Relaxed structures: P42/mnm GeO2(100) on Pm-3m BaSnO3(100)

4 cells of GeO2(100) on 3 of BaSnO3(100), with [001] along [011]; the film is strained by +1.4% and −0.6% in the plane and −0.5% along its normal. The learned potential PET-MAD placed the film on the substrate, for up to three pairs of terminations. DFT then relaxed up to 6 Å on each side of the interface, with the rest of the substrate held and the rest of the film rigid, and the same atoms of each slab alone.

The strained slab of P42/mnm GeO2(100) alone (32 Ge and 64 O atoms), relaxed in r2SCAN+rVV10:
96
Lattice="4.1233 4.1233 0 -8.2465 4.1233 0 0 0 30.72" pbc="T T F"
O -2.785 2.79 6.721
O -0.723 4.851 6.72
O -5.878 5.881 6.722
O -3.816 7.943 6.722
Ge -1.391 3.457 7.688
Ge -6.544 4.487 7.689
Ge 0.671 5.519 7.688
Ge -4.483 6.548 7.688
O -1.661 1.669 8.469
O 0.401 3.732 8.469
O -4.753 4.761 8.47
O -2.692 6.823 8.47
O 0.859 1.212 9.069
O -4.296 2.242 9.069
O 2.919 3.272 9.069
O -2.235 4.303 9.069
Ge -0.814 0.822 9.885
Ge 1.247 2.884 9.886
Ge -3.907 3.914 9.886
Ge -1.845 5.975 9.886
O -0.385 2.455 10.732
O -5.538 3.484 10.735
O 1.678 4.517 10.734
O -3.476 5.546 10.734
O -2.961 2.969 11.223
O -0.899 5.031 11.223
O -6.052 6.061 11.222
O -3.992 8.124 11.223
Ge -1.332 3.4 12.075
Ge -6.486 4.431 12.075
Ge 0.73 5.462 12.075
Ge -4.424 6.493 12.075
O -1.774 1.784 12.946
O 0.288 3.846 12.946
O -4.866 4.877 12.946
O -2.804 6.938 12.946
O 0.803 1.269 13.395
O -4.351 2.3 13.395
O 2.865 3.331 13.395
O -2.289 4.362 13.395
Ge -0.816 0.822 14.265
Ge 1.245 2.884 14.265
Ge -3.909 3.914 14.265
Ge -1.847 5.976 14.265
O -0.375 2.441 15.135
O -5.529 3.471 15.135
O 1.687 4.502 15.135
O -3.467 5.533 15.135
O -2.952 2.957 15.586
O -0.89 5.018 15.586
O -6.045 6.049 15.586
O -3.983 8.111 15.586
Ge -1.332 3.4 16.455
Ge -6.486 4.431 16.455
Ge 0.73 5.462 16.455
Ge -4.424 6.493 16.455
O -1.774 1.784 17.325
O 0.288 3.846 17.325
O -4.866 4.877 17.325
O -2.804 6.938 17.325
O 0.803 1.269 17.775
O -4.351 2.3 17.775
O 2.865 3.331 17.775
O -2.289 4.362 17.775
Ge -0.816 0.822 18.645
Ge 1.245 2.884 18.645
Ge -3.909 3.914 18.645
Ge -1.847 5.976 18.645
O -0.384 2.453 19.498
O -5.538 3.483 19.498
O 1.678 4.514 19.498
O -3.477 5.545 19.498
O -2.962 2.97 19.986
O -0.9 5.032 19.986
O -6.054 6.062 19.986
O -3.992 8.124 19.986
Ge -1.33 3.399 20.834
Ge -6.484 4.43 20.834
Ge 0.731 5.461 20.834
Ge -4.423 6.492 20.834
O -1.719 1.727 21.651
O 0.342 3.788 21.651
O -4.812 4.819 21.651
O -2.75 6.881 21.651
O 0.916 1.155 22.251
O -4.238 2.185 22.251
O 2.978 3.216 22.251
O -2.176 4.247 22.251
Ge -0.875 0.88 23.033
Ge 1.186 2.942 23.033
Ge -3.968 3.972 23.033
Ge -1.906 6.034 23.033
O -0.208 2.274 24
O -5.362 3.305 24
O 1.854 4.336 24
O -3.3 5.367 24

The interface (15 Ba, 32 Ge, 109 O and 15 Sn atoms), relaxed in r2SCAN+rVV10:
171
Lattice="4.1233 4.1233 0 -8.2465 4.1233 0 0 0 51.84" pbc="T T F"
Sn -2.063 2.06 6.698
O -0.001 2.059 6.679
Sn 2.06 2.06 6.698
O -6.182 4.122 6.679
O -2.059 4.122 6.679
O 2.064 4.122 6.679
O -4.124 6.182 6.679
Sn -2.063 6.184 6.698
O -0.001 6.182 6.679
O -2.062 2.061 8.724
O 2.062 2.061 8.724
Ba -4.125 4.12 8.67
Ba -0.002 4.12 8.67
O -2.062 6.184 8.724
Ba -4.125 8.243 8.67
O -4.123 2.061 10.78
Sn -2.061 2.06 10.786
O 0.001 2.061 10.78
O -6.183 4.122 10.781
O -2.059 4.122 10.781
O 2.064 4.122 10.781
Sn -6.184 6.183 10.786
O -4.122 6.184 10.78
Sn -2.061 6.183 10.786
Ba 0 0 12.84
O -2.062 2.062 12.84
O 2.062 2.062 12.84
Ba -4.123 4.123 12.84
Ba 0 4.123 12.84
O -2.062 6.185 12.84
O -4.123 2.062 14.902
Sn -2.062 2.062 14.902
O 0 2.062 14.902
Sn 2.062 2.062 14.902
O -6.185 4.123 14.902
O -2.062 4.123 14.902
O 2.062 4.123 14.902
O -4.123 6.185 14.902
Sn -2.062 6.185 14.902
Ba 0 0 16.964
O -2.062 2.062 16.964
O 2.062 2.062 16.964
Ba -4.123 4.123 16.964
Ba 0 4.123 16.964
O -2.062 6.185 16.964
O -4.123 2.062 19.025
Sn -2.062 2.062 19.025
O 0 2.062 19.025
Sn 2.062 2.062 19.025
O -6.185 4.123 19.025
O -2.062 4.123 19.025
O 2.062 4.123 19.025
O -4.123 6.185 19.025
Sn -2.062 6.185 19.025
Ba 0.001 0.001 21.079
O -2.068 2.069 21.09
O 2.057 2.067 21.08
Ba -4.121 4.122 21.082
Ba 0 4.124 21.081
O -2.047 6.172 21.086
O 0.002 2.071 23.134
O -6.178 4.124 23.107
O 2.056 4.124 23.134
O -4.121 6.182 23.105
Sn -2.057 2.059 23.172
O -2.057 4.124 23.17
Sn -6.178 6.181 23.156
Sn -2.067 6.193 23.167
O 0.002 6.183 23.17
Ba -0.01 0.013 25.135
Ba -0.006 4.13 25.12
O -2.041 2.046 25.21
Ba -4.097 4.098 25.158
O -6.162 6.169 25.176
O -2.095 6.223 25.196
O 0.948 1.101 27.829
O -4.169 2.152 27.802
O 3.061 3.211 27.828
O -2.103 4.209 27.799
Ge -2.753 2.798 28.785
Ge -0.725 4.894 28.805
Ge -5.888 5.926 28.766
Ge -3.791 7.953 28.853
O -0.987 3.099 29.572
O -6.139 4.129 29.572
O 1.071 5.156 29.57
O -4.086 6.181 29.572
O -0.533 0.579 30.186
O 1.528 2.641 30.158
O -3.621 3.666 30.152
O -1.565 5.735 30.169
Ge -0.14 2.249 31
Ge -5.288 3.28 30.996
Ge 1.921 4.309 31
Ge -3.233 5.334 30.996
O -1.776 1.823 31.838
O 0.288 3.882 31.835
O -4.864 4.91 31.836
O -2.806 6.974 31.833
O 0.807 1.305 32.328
O -4.348 2.331 32.325
O 2.866 3.362 32.328
O -2.284 4.393 32.324
Ge -2.719 2.764 33.185
Ge -0.657 4.826 33.185
Ge -5.811 5.857 33.185
Ge -3.749 7.918 33.185
O -1.099 3.21 34.055
O -6.253 4.241 34.055
O 0.963 5.271 34.055
O -4.191 6.302 34.055
O -0.584 0.633 34.504
O 1.478 2.695 34.504
O -3.676 3.726 34.504
O -1.614 5.788 34.504
Ge -0.142 2.248 35.375
Ge -5.296 3.278 35.375
Ge 1.92 4.309 35.375
Ge -3.234 5.34 35.375
O -1.762 1.805 36.244
O 0.3 3.866 36.244
O -4.854 4.897 36.244
O -2.793 6.959 36.244
O 0.815 1.29 36.695
O -4.339 2.321 36.695
O 2.877 3.352 36.695
O -2.277 4.383 36.695
Ge -2.719 2.764 37.564
Ge -0.657 4.826 37.564
Ge -5.811 5.857 37.564
Ge -3.749 7.918 37.564
O -1.099 3.21 38.434
O -6.253 4.241 38.434
O 0.963 5.271 38.434
O -4.191 6.302 38.434
O -0.584 0.633 38.884
O 1.478 2.695 38.884
O -3.676 3.726 38.884
O -1.614 5.788 38.884
Ge -0.142 2.248 39.754
Ge -5.296 3.278 39.754
Ge 1.92 4.309 39.754
Ge -3.234 5.34 39.754
O -1.771 1.817 40.607
O 0.291 3.878 40.607
O -4.864 4.909 40.607
O -2.802 6.971 40.607
O 0.806 1.303 41.096
O -4.348 2.334 41.096
O 2.867 3.365 41.096
O -2.287 4.396 41.096
Ge -2.717 2.763 41.943
Ge -0.656 4.825 41.943
Ge -5.81 5.856 41.943
Ge -3.748 7.917 41.943
O -1.045 3.152 42.76
O -6.199 4.183 42.76
O 1.017 5.214 42.76
O -4.137 6.245 42.76
O -0.47 0.519 43.361
O 1.591 2.58 43.361
O -3.563 3.611 43.361
O -1.501 5.673 43.361
Ge -0.201 2.306 44.142
Ge -5.355 3.337 44.142
Ge 1.861 4.367 44.142
Ge -3.293 5.398 44.142
O -1.595 1.638 45.109
O 0.467 3.7 45.109
O -4.687 4.731 45.109
O -2.626 6.793 45.109
